Relaxed crystal structures

MgZnO2 (R-3m), relaxed in r2SCAN:
{"group": "R-3m", "cell": {"a": 2.999, "c": 14.622}, "sites": [["Zn", "3a", 0, 0, 0], ["Mg", "3b", 0, 0, 0.5], ["O", "6c", 0, 0, 0.2475]]}

MgZnO2 (R-3m), relaxed in HSEsol:
{"group": "R-3m", "cell": {"a": 2.977, "c": 14.508}, "sites": [["Zn", "3a", 0, 0, 0], ["Mg", "3b", 0, 0, 0.5], ["O", "6c", 0, 0, 0.2481]]}

Zn(OH)Cl (Pbca), relaxed in r2SCAN:
{"group": "Pbca", "cell": {"a": 6.565, "b": 5.859, "c": 11.329}, "sites": [["Zn", "8c", 0.1285, 0.2762, 0.0006], ["O", "8c", 0.365, 0.1028, 0.0727], ["H", "8c", 0.3641, 0.1063, 0.1585], ["Cl", "8c", 0.8925, 0.076, 0.1397]]}

MgZnO2 (Fd-3m), relaxed in r2SCAN:
{"group": "Fd-3m", "origin": 2, "cell": {"a": 8.468}, "sites": [["Zn", "16c", 0, 0, 0], ["Mg", "16d", 0.5, 0.5, 0.5], ["O", "32e", 0.2526, 0.2526, 0.2526]]}

ZnBeO2 (P41212), relaxed in r2SCAN:
{"group": "P4_12_12", "cell": {"a": 4.999, "c": 5.976}, "sites": [["Be", "4a", 0.1852, 0.1852, 0], ["Zn", "4a", 0.8176, 0.8176, 0], ["O", "8b", 0.3501, 0.2825, 0.7797]]}

LiZn2BO4 (Pc), relaxed in r2SCAN:
{"group": "Pn", "cell": {"a": 4.86, "b": 5.23, "c": 5.902, "beta": 89.77}, "sites": [["B", "2a", 0, 0.8244, 0.125], ["Li", "2a", -0.0052, 0.3254, 0.3723], ["Zn", "2a", 0.9963, 0.8557, 0.6247], ["Zn", "2a", 0.9967, 0.3342, 0.879], ["O", "2a", 0.3035, 0.8157, 0.1224], ["O", "2a", 0.8923, 0.6909, 0.918], ["O", "2a", 0.9009, 0.0947, 0.1267], ["O", "2a", 0.8986, 0.6867, 0.3323]]}

LiZn2BO4 (Pmn21), relaxed in r2SCAN:
{"group": "Pmn2_1", "cell": {"a": 6.166, "b": 5.095, "c": 4.844}, "sites": [["Zn", "4b", 0.2463, 0.3127, 0.99], ["Li", "2a", 0.5, 0.8455, 0.9845], ["B", "2a", 0, 0.8186, -0.0088], ["O", "4b", 0.202, 0.6854, 0.8916], ["O", "2a", 0, 0.0929, 0.8843], ["O", "2a", 0.5, 0.1823, 0.7969]]}

ZnBeO2 (Pca21), relaxed in r2SCAN:
{"group": "Pca2_1", "cell": {"a": 5.011, "b": 6.005, "c": 9.587}, "sites": [["Be", "4a", 0.8902, 0.8749, 0], ["Zn", "4a", 0.902, 0.3763, -0.0016], ["Be", "4a", 0.2388, 0.375, 0.2489], ["Zn", "4a", 0.237, 0.8726, 0.249], ["O", "4a", 0.8719, 0.8449, 0.1722], ["O", "4a", 0.9226, 0.4068, 0.202], ["O", "4a", 0.2382, 0.3444, 0.4204], ["O", "4a", 0.2886, 0.9031, 0.4542]]}

ZnBeO2 (Pmc21), relaxed in r2SCAN:
{"group": "Pmc2_1", "cell": {"a": 2.904, "b": 5.221, "c": 4.802}, "sites": [["Be", "2a", 0, 0.1543, 0], ["Zn", "2b", 0.5, 0.6764, 0.9981], ["O", "2a", 0, 0.121, 0.3391], ["O", "2b", 0.5, 0.6917, 0.4101]]}
